Relaxed structures: amorphous Hf70La30 oxynitride with 31% N

A learned potential made each cell by melting and quenching, and DFT then relaxed it at 0 K.

A cell of the glass, with its volume free (Hf27La11N19O42), relaxed in r2SCAN+rVV10:
99
Lattice="11.1667 0 0 0 11.1667 0 0 0 11.1667" pbc="T T T"
O 0.339 3.88 0.024
N 10.738 0.905 0.815
O 8.67 3.183 0.911
Hf 8.787 1.174 1.053
La 10.281 7.403 1.093
O 7.464 7.842 1.317
O 0.673 9.463 1.274
La 7.282 5.034 1.365
La 3.244 5.208 1.454
Hf 2.503 8.537 1.484
La 4.375 1.089 1.775
O 8.013 10.547 1.802
Hf 1.259 0.211 1.865
O 1.328 6.908 1.862
O 2.1 2.07 2.028
La 10.768 3.441 2.105
O 6.443 1.97 2.491
N 3.07 10.348 2.471
O 5.239 4.719 2.575
O 9.468 5.506 2.551
O 3.758 7.627 2.847
O 1.722 4.461 3.001
Hf 7.626 8.8 3.016
O 9.673 8.617 3.096
O 9.077 1.352 3.23
N 6.045 10.126 3.424
O 0.83 0.455 3.801
Hf 7.21 0.582 3.794
Hf 4.261 9.35 3.948
O 3.989 2.278 3.977
Hf 2.034 2.758 4.143
Hf 5.745 3.426 4.06
La 1.709 6.53 4.317
O 11.054 2.722 4.397
Hf 9 5.794 4.46
N 7.324 4.711 4.563
N 7.76 7.508 4.712
Hf 10.203 0.809 4.86
O 8.519 10.509 4.904
O 2.473 8.779 5.047
O 10.698 6.952 5.12
O 6.579 1.828 5.211
Hf 9.738 8.782 5.178
O 3.949 10.909 5.334
Hf 1.889 10.828 5.441
Hf 5.948 6.292 5.451
N 1.776 4.367 5.648
O 3.758 6.448 5.588
O 5.208 8.364 5.651
N 11.067 10.211 5.76
N 5.084 4.157 5.909
O 9.928 4.72 6.03
N 1.776 1.65 6.066
Hf 0.296 3.178 6.494
La 4.422 1.575 6.599
O 9.675 1.81 6.555
Hf 3.376 4.847 6.784
Hf 3.361 8.12 6.846
La 7.709 3.616 6.896
N 9.633 8.233 7.247
La 6.905 8.897 7.16
Hf 10.594 6.441 7.297
N 6.666 6.537 7.264
N 1.377 7.302 7.358
O 2.218 10.029 7.379
Hf 0.204 9.408 7.746
O 6.998 1.089 7.853
O 3.62 3.437 8.26
O 9.037 5.372 8.259
O 3.655 6.277 8.294
O 0.426 3.678 8.422
N 4.468 8.971 8.401
Hf 8.958 1.018 8.559
N 10.642 11.068 8.717
O 3.755 0.78 8.831
O 6.498 4.223 8.947
O 9.071 2.855 9.112
Hf 7.393 6.122 9.174
Hf 1.898 6.931 9.419
Hf 2.959 10.152 9.374
O 0.01 6.211 9.459
O 7.189 8.197 9.534
N 1.135 8.993 9.613
Hf 4.596 4.558 9.687
Hf 10.135 4.416 9.843
La 5.833 1.247 9.867
La 2.046 2.547 10.007
Hf 5.112 8.219 10.173
N 8.115 0.377 10.406
O 2.682 5.177 10.388
O 5.721 6.134 10.6
Hf 11.053 10.391 10.6
O 8.751 5.706 10.8
O 2.067 0.161 10.929
N 3.224 7.985 10.867
O 9.566 9.072 10.871
N 5.531 10.118 10.909
N 4.409 3.033 11.024
Hf 7.593 9.647 11.121

A cell of the glass, with its volume free (Hf28La12N20O44), relaxed in r2SCAN+rVV10:
104
Lattice="11.4512 0 0 0 11.4512 0 0 0 11.4512" pbc="T T T"
O 9.449 1.815 0.08
Hf 10.416 4.468 0.109
N 10.947 6.417 0.11
O 3.106 4.215 0.192
Hf 2.197 11.193 0.226
O 9.005 10.267 0.275
N 2.65 1.595 0.78
Hf 1.294 7.401 0.792
O 4.503 11.074 0.761
N 0.416 0.064 1.11
O 2.463 9.242 1.073
O 7.122 2.808 1.368
N 0.367 3.371 1.432
O 8.3 7.918 1.389
O 11.12 8.546 1.44
Hf 4.598 9.152 1.448
La 4.529 2.79 1.512
O 5.496 5.039 1.559
O 9.024 4.707 1.825
Hf 8.129 9.92 2.031
La 9.398 2.155 2.323
O 1.882 6.465 2.447
Hf 1.297 1.676 2.471
Hf 7.153 4.66 2.525
N 6.196 9.659 2.674
O 8.046 0.335 2.801
La 9.796 6.895 2.907
O 2.829 3.095 3.001
Hf 1.264 4.55 3.045
O 4.458 7.69 2.952
La 0.35 10.006 3.095
O 10.942 0.81 3.43
O 9.372 9.342 3.476
O 2.242 0.241 3.627
O 11.007 5.194 3.796
N 7.324 6.361 3.858
Hf 6.188 8.091 4.111
O 0.733 2.741 4.338
N 6.984 3.469 4.366
Hf 3.066 7.064 4.355
La 6.562 0.075 4.497
N 2.193 8.938 4.465
O 2.437 5.181 4.61
O 10.935 7.87 5.063
O 7.333 9.394 5.226
Hf 2.943 10.773 5.238
Hf 10.886 1.135 5.436
O 5.059 6.896 5.417
O 4.81 10.123 5.364
Hf 6.484 5.163 5.464
O 11.134 10.466 5.506
Hf 9.359 9.295 5.575
O 9.9 2.983 5.833
O 8.785 0.667 5.891
La 2.262 3.244 5.965
La 10.309 5.509 6.009
Hf 8.012 2.691 6.151
Hf 1.121 8.579 6.221
O 4.85 4.487 6.542
O 3.592 0.963 6.563
N 2.49 7.046 6.589
O 8.987 7.613 6.64
N 7.904 4.739 6.834
O 6.318 0.629 6.904
N 0.689 1.47 6.988
O 0.582 4.404 7.099
N 2.28 10.139 7.107
Hf 4.244 6.406 7.352
O 9.224 9.983 7.537
Hf 4.993 10.543 7.458
O 7.987 2.29 8.115
O 0.404 8.055 8.084
O 4.679 8.383 8.059
Hf 8.049 0.152 8.161
Hf 2.085 0.59 8.175
La 4.878 2.843 8.411
La 10.539 2.772 8.414
O 10.096 6.024 8.369
Hf 9.853 8.232 8.39
N 6.63 10.115 8.721
O 3.552 5.147 8.761
Hf 8.171 5.583 8.823
O 6.115 6.226 8.786
La 1.123 5.788 8.913
O 2.695 2.401 9.095
O 9.763 0.604 9.163
N 4.071 11.226 9.191
La 2.505 8.992 9.253
Hf 6.406 8.213 9.354
N 8.375 7.574 9.73
N 1.176 11.298 9.911
O 6.966 0.866 10.072
N 0.219 3.86 10.063
O 10.633 9.304 10.065
N 8.689 4.27 10.239
O 5.699 3.383 10.423
Hf 5.568 10.931 10.466
N 2.432 7.087 10.619
Hf 10.598 11.29 10.838
Hf 7.616 2.64 10.862
La 4.53 5.778 10.909
Hf 1.816 2.951 10.965
N 5.428 8.742 11.056
Hf 9.634 8.111 11.378

A cell of the glass, with its volume free (Hf28La12N20O44), relaxed in r2SCAN+rVV10:
104
Lattice="11.4387 0 0 0 11.4387 0 0 0 11.4387" pbc="T T T"
O 3.402 5.365 0.125
N 6.124 8.431 0.093
O 3.156 9.145 0.096
O 0.238 2.261 0.192
Hf 7.89 0.813 0.266
La 1.175 4.783 0.305
O 10.711 6.028 0.267
Hf 5.094 6.7 0.328
Hf 8.018 8.961 0.367
La 5.094 10.516 0.58
La 0.014 11.093 0.894
N 0.4 8.828 1.01
Hf 7.187 4.075 1.179
N 7.621 10.684 1.611
O 6.487 6.017 1.692
Hf 10.771 7.334 1.776
Hf 2.272 8.457 1.784
O 7.798 2.161 1.874
O 4.036 7.337 1.936
N 8.85 7.972 1.895
La 3.561 2.614 2.026
La 10.246 2.894 2.17
O 4.359 0.502 2.253
O 1.233 3.655 2.378
O 10.167 0.561 2.513
O 1.302 6.734 2.478
O 5.703 3.537 2.584
N 8.442 4.53 2.836
Hf 8.015 6.525 3.045
N 2.206 9.878 3.261
Hf 8.725 10.887 3.386
La 4.653 5.746 3.691
O 2.341 1.474 3.795
Hf 7.26 2.813 3.914
N 10.269 6.778 3.996
O 10.42 9.763 3.984
Hf 3.538 11.266 3.976
O 3.329 3.892 4.218
N 10.671 3.14 4.438
N 8.109 1.036 4.521
Hf 1.317 3.306 4.457
Hf 1.138 6.837 4.522
N 6.688 6.911 4.545
O 5.433 10.646 4.686
Hf 0.786 10.242 4.817
O 3.048 6.771 4.958
O 8.063 9.515 5.01
O 5.781 2.107 5.098
Hf 10.08 4.977 5.207
O 8.007 3.991 5.528
N 0.767 5.155 5.485
Hf 9.761 8.32 5.45
Hf 6.167 8.728 5.497
N 0.573 8.452 5.756
N 2.532 11.12 5.904
Hf 6.651 0.378 5.968
O 11.193 0.012 6.129
O 4.235 8.813 6.091
O 5.208 5.108 6.164
O 9.006 6.567 6.341
La 9.676 2.003 6.4
La 4.118 3.08 6.396
Hf 7.136 5.669 6.488
N 1.567 2.743 6.561
O 6.279 7.434 7.135
O 6.182 10.073 7.124
O 8.219 0.352 7.202
Hf 1.305 0.86 7.155
O 10.335 4.341 7.205
La 3.803 6.857 7.235
O 5.035 0.912 7.323
Hf 4.005 10.466 7.272
O 10.025 8.793 7.481
Hf 0.896 4.488 7.623
Hf 0.57 8.476 7.862
O 2.965 4.788 8.154
O 2.622 8.975 8.165
O 0.519 6.576 8.341
O 7.576 5.139 8.442
O 8.723 2.483 8.643
O 5.323 3.246 8.629
N 2.627 0.599 8.703
O 11.251 1.232 8.661
La 9.515 10.754 8.796
La 6.375 8.69 9.112
La 9.632 6.117 9.296
Hf 4.716 1.305 9.383
O 0.443 9.858 9.355
N 4.58 10.557 9.547
Hf 7.224 3.409 9.561
N 0.484 3.775 9.556
O 4.74 6.644 9.621
Hf 4.168 4.54 9.825
Hf 2.487 10.176 9.923
Hf 10.227 2.59 10.016
O 8.617 8.028 10.014
Hf 1.67 1.88 10.098
O 7.742 10.532 10.362
N 3.421 2.709 10.586
N 6.318 1.598 10.662
O 9.733 0.73 10.886
O 5.981 4.656 10.954
N 8.691 3.63 11.087
O 1.987 0.208 11.289

A cell of the glass, with its volume free (Hf26La12N18O43), relaxed in r2SCAN+rVV10:
99
Lattice="11.2525 0 0 0 11.2525 0 0 0 11.2525" pbc="T T T"
Hf 8.746 4.652 0.007
La 8.17 1.014 0.066
O 3.862 5.637 0.059
Hf 0.229 6.397 0.051
N 10.787 4.453 0.425
O 7.333 7.677 0.534
O 10.402 8.063 0.524
N 6.854 5.029 0.693
Hf 0.617 0.49 0.8
O 4.93 10.276 0.809
O 2.926 0.92 1.275
O 4.769 7.724 1.349
O 8.53 3.087 1.418
Hf 1.238 3.754 1.539
N 1.54 6.203 1.544
Hf 4.904 0.956 1.642
O 1.286 9.878 1.591
N 10.022 11.103 1.65
Hf 6.594 9.224 1.696
O 6.98 0.091 2.066
Hf 3.698 6.153 2.062
Hf 10.614 9.159 2.143
N 0.407 2.059 2.352
O 2.96 4.159 2.538
Hf 6.78 4.231 2.581
O 5.643 2.554 2.72
N 8.533 9.048 2.805
Hf 9.771 3.249 3.044
La 3.376 9.634 3.017
O 5.231 5.382 3.184
O 0.143 4.543 3.251
Hf 8.72 11.073 3.422
Hf 1.081 6.308 3.543
O 5.691 9.005 3.451
N 8.494 4.76 3.706
N 2.923 7.34 3.697
N 11.065 7.845 3.707
O 4.662 0.45 3.812
O 8.318 1.894 3.75
Hf 0.794 1.219 4.155
La 8.791 7.162 4.339
Hf 6.334 1.476 4.469
O 1.961 10.838 4.474
La 3.977 3.764 4.552
N 10.428 0.001 4.697
O 6.337 3.547 4.909
O 10.625 2.641 4.972
N 7.318 10.973 5.138
O 2.241 5.317 5.273
O 2.177 2.186 5.367
Hf 6.031 9.369 5.407
La 0.392 9.362 5.597
O 3.933 9.173 5.712
Hf 8.187 4.076 5.766
Hf 3.13 7.234 5.759
N 7.16 7.834 6.01
Hf 9.847 1.254 6.43
O 5.372 1.401 6.353
La 0.723 3.865 6.437
O 9.933 5.136 6.355
O 9.834 8.124 6.381
La 3.29 0.195 6.463
N 8.128 2.308 6.731
O 1.482 7.474 6.799
O 4.426 6.33 6.933
O 7.17 5.033 7.157
Hf 7.082 0.565 7.276
Hf 8.418 9.082 7.418
O 1.156 10.675 7.369
N 6.326 9.875 7.573
N 9.09 11.024 7.599
Hf 6.291 6.693 7.67
N 11.143 1.89 7.945
La 10.772 6.698 8.023
O 3.892 3.288 8.639
O 0.609 4.596 8.738
O 7.761 7.738 8.811
La 6.29 3.398 8.881
Hf 11.117 11.065 8.864
La 3.235 5.445 9.061
O 10.057 9.087 9.061
O 3.941 10.788 9.104
O 6.633 0.853 9.215
N 5.658 5.581 9.269
Hf 5.77 10.091 9.51
Hf 10.95 3.002 9.723
O 8.809 3.318 9.813
O 4.962 8.251 9.828
O 1.404 7.115 9.865
La 3.271 1.551 10.119
O 9.51 6.321 10.2
N 1.36 10.937 10.244
O 10.406 1.115 10.5
Hf 8.779 8.307 10.516
La 2.719 9.133 10.62
O 7.54 9.977 10.755
O 1.351 2.671 10.974
Hf 5.716 6.533 11.063
O 5.353 1.907 11.233

A cell of the glass, with its volume free (Hf27La11N19O42), relaxed in r2SCAN+rVV10:
99
Lattice="11.2976 0 0 0 11.2976 0 0 0 11.2976" pbc="T T T"
Hf 2.183 0.637 0.04
O 8.485 8.513 0.357
Hf 10.123 9.813 0.395
O 4.562 9.115 0.517
Hf 7.916 1.292 0.588
Hf 9.332 6.706 0.806
La 2.221 8.836 0.922
O 11.076 7.981 0.955
O 0.589 10.658 1.015
N 8.829 3.212 1.053
O 5.199 5.239 1.168
Hf 7.185 4.509 1.392
La 6.131 7.641 1.411
Hf 5.251 10.938 1.383
N 9.174 11.244 1.445
O 2.218 6.271 1.497
O 10.943 5.528 1.738
N 3.278 11.279 1.833
O 0.924 1.938 1.988
N 6.529 1.116 2.15
Hf 10.575 3.427 2.121
N 7.979 6.269 2.276
O 3.929 2.925 2.6
Hf 10.936 0.328 2.67
O 6.132 9.688 2.651
Hf 0.84 6.75 3.05
Hf 2.627 1.433 3.212
La 3.939 5.285 3.267
O 6.79 3.845 3.388
O 4.786 7.325 3.35
N 1.719 8.583 3.413
Hf 5.604 2.178 3.526
N 9.919 1.834 3.551
O 9.752 4.406 3.719
O 10.143 10.17 3.888
La 7.828 10.653 3.94
O 1.152 0.097 4.136
La 3.944 9.415 4.217
O 4.281 0.85 4.338
Hf 8.501 2.986 4.525
O 1.85 5.681 4.464
N 10.859 7.323 4.501
O 1.952 2.755 4.635
La 8.636 6.492 4.562
Hf 0.399 9.262 4.82
O 6.956 1.572 4.99
O 4.338 4.133 5.451
O 8.377 8.686 5.504
O 5.95 9.713 5.461
La 0.169 1.709 5.757
O 8.092 4.588 5.851
Hf 2.409 4.024 6.083
Hf 0.608 6.502 6.103
O 0.298 4.32 6.214
O 3.19 10.41 6.186
O 9.366 2.457 6.277
La 5.235 0.362 6.617
N 0.755 8.449 6.775
Hf 6.955 8.6 6.844
La 6.054 4.311 7.028
Hf 9.744 4.259 7.219
O 2.404 5.836 7.173
O 10.21 6.271 7.174
O 6.443 6.686 7.192
O 11.108 0.127 7.36
O 2.18 2.742 7.578
La 1.975 10.392 8.042
O 5.777 2.285 8.063
N 6.585 10.114 8.169
O 8.233 4.658 8.598
O 8.276 7.948 8.629
O 3.823 8.289 8.585
O 4.291 0.081 8.709
N 10.692 3.176 8.713
La 10.626 7.956 8.732
Hf 3.144 6.424 8.905
Hf 10.305 0.953 9.016
N 5.032 5.403 9.323
Hf 6.982 6.361 9.327
Hf 1.404 3.008 9.463
Hf 5.277 1.514 9.798
Hf 4.666 9.622 9.77
Hf 7.671 9.637 9.763
N 9.706 10.271 9.765
N 0.761 1.093 9.917
O 8.713 1.886 10.038
O 1.561 7.296 10.001
N 2.441 4.787 10.167
O 6.233 8.102 10.191
Hf 9.375 3.917 10.298
O 10.376 5.994 10.332
N 2.73 10.278 10.372
N 3.444 2.214 10.544
N 6.326 11.199 10.842
Hf 4.358 4.201 10.888
N 7.881 5.563 11.017
O 6.112 3.002 11.099
Hf 0.948 5.714 11.248
O 0.072 3.749 11.263

A cell of the glass, with its volume free (Hf28La12N20O44), relaxed in r2SCAN+rVV10:
104
Lattice="11.3605 0 0 0 11.3605 0 0 0 11.3605" pbc="T T T"
O 2.823 4.625 0.036
N 9.497 7.289 0.279
N 4.571 0.32 0.452
Hf 2.61 6.883 0.517
N 10.546 0.823 0.565
Hf 7.554 7.238 0.645
O 6.11 8.836 0.583
Hf 3.027 10.195 0.62
O 7.509 0.032 0.671
O 1.774 2.634 0.773
Hf 6.068 1.361 1.391
N 10.773 4.143 1.35
Hf 10.763 6.25 1.449
O 3.653 8.456 1.574
N 7.09 5.492 1.748
Hf 1.012 0.991 1.783
Hf 9.235 0.294 2.002
O 5.016 3.145 1.988
Hf 3.062 3.715 1.991
O 3.818 5.739 1.985
O 1.127 7.228 1.976
O 9.976 9.705 2.127
N 8.246 2.24 2.286
N 2.08 10.722 2.424
N 7.582 8.172 2.542
Hf 5.649 9.149 2.702
N 5.565 0.06 2.982
Hf 7.059 3.736 3.01
O 2.584 1.963 3.095
Hf 10.109 3.298 3.145
O 10.036 7.031 3.242
N 10.916 1.357 3.379
Hf 7.274 6.46 3.646
Hf 3.624 0.172 3.691
O 2.424 4.557 3.653
O 5.368 7.348 3.735
La 1.721 8.589 3.806
Hf 8.903 8.9 3.833
N 8.62 4.623 4.012
O 8.961 10.979 3.99
Hf 3.991 5.8 4.134
O 3.942 9.57 4.096
O 6.242 2.614 4.5
O 5.919 5.089 4.487
O 6.865 9.472 4.463
O 11.201 4.198 4.639
La 6.984 0.453 4.951
Hf 10.121 5.921 5.043
La 1.917 2.913 5.217
O 3.083 7.111 5.212
O 8.396 7.214 5.24
Hf 10.499 0.342 5.299
O 11.327 7.569 5.494
O 0.743 10.194 5.542
N 3.349 0.717 5.661
O 3.881 4.358 5.935
La 5.121 8.568 5.957
Hf 5.812 3.731 6.075
O 8.994 1.32 6.194
O 9.664 9.975 6.41
N 0.416 1.455 6.567
O 6.186 10.544 6.799
Hf 1.821 11.354 6.883
O 5.695 1.948 6.955
O 10.125 5.436 7.019
Hf 11.173 8.773 7.066
O 3.486 9.773 7.443
Hf 4.676 0.269 7.512
O 7.252 4.085 7.463
La 10.025 3.089 7.554
N 5.516 6.969 7.692
La 3.333 5.541 8.072
La 7.947 6.269 8.118
O 1.373 7.415 8.095
La 8.259 10.921 8.165
O 2.876 0.933 8.404
O 10.055 7.792 8.446
O 0.962 10.048 8.359
O 1.185 4.589 8.807
O 8.477 1.962 8.983
Hf 6.493 2.554 8.965
O 4.733 3.757 9.036
Hf 11.191 6.136 8.993
Hf 2.542 8.817 9.075
N 5.755 0.656 9.227
O 6.978 9.326 9.371
O 9.709 4.825 9.542
Hf 5.476 7.795 9.523
O 9.998 10.625 9.606
O 11.24 2.568 9.833
N 3.605 7.002 9.973
Hf 0.048 0.617 10.089
O 4.224 9.632 10.068
La 3.506 1.841 10.326
N 6.755 6.41 10.257
Hf 6.019 10.543 10.711
Hf 0.855 4.115 10.907
N 6.562 2.786 11.033
N 0.621 6.175 10.964
O 1.787 8.762 10.991
N 1.72 0.181 11.097
La 8.976 3.046 11.153
La 5.388 4.83 11.317
La 10.74 9.124 11.28
